Relaxed crystal structures

TlPF6 (R-3m), relaxed in r2SCAN:
{"group": "R-3m", "cell": {"a": 7.423, "c": 7.405}, "sites": [["Tl", "3a", 0, 0, 0], ["P", "3b", 0, 0, 0.5], ["F", "18h", 0.1025, 0.8975, 0.6269]]}

TlPaF6 (R-3m), relaxed in r2SCAN:
{"group": "R-3m", "cell": {"a": 7.968, "c": 8.157}, "sites": [["Tl", "3a", 0, 0, 0], ["Pa", "3b", 0, 0, 0.5], ["F", "18h", 0.1212, 0.8788, 0.6561]]}

InPF6 (R-3m), relaxed in r2SCAN:
{"group": "R-3m", "cell": {"a": 7.423, "c": 7.425}, "sites": [["In", "3a", 0, 0, 0], ["P", "3b", 0, 0, 0.5], ["F", "18h", 0.1025, 0.8975, 0.6266]]}

TlPaF6 (R-3m), relaxed in HSE06:
{"group": "R-3m", "cell": {"a": 8.089, "c": 8.83}, "sites": [["Tl", "3a", 0, 0, 0], ["Pa", "3b", 0, 0, 0.5], ["F", "18h", 0.12, 0.88, 0.6409]]}

AgPaF6 (R-3m), relaxed in r2SCAN:
{"group": "R-3m", "cell": {"a": 7.457, "c": 7.866}, "sites": [["Ag", "3a", 0, 0, 0], ["Pa", "3b", 0, 0, 0.5], ["F", "18h", 0.1295, 0.8705, 0.6616]]}
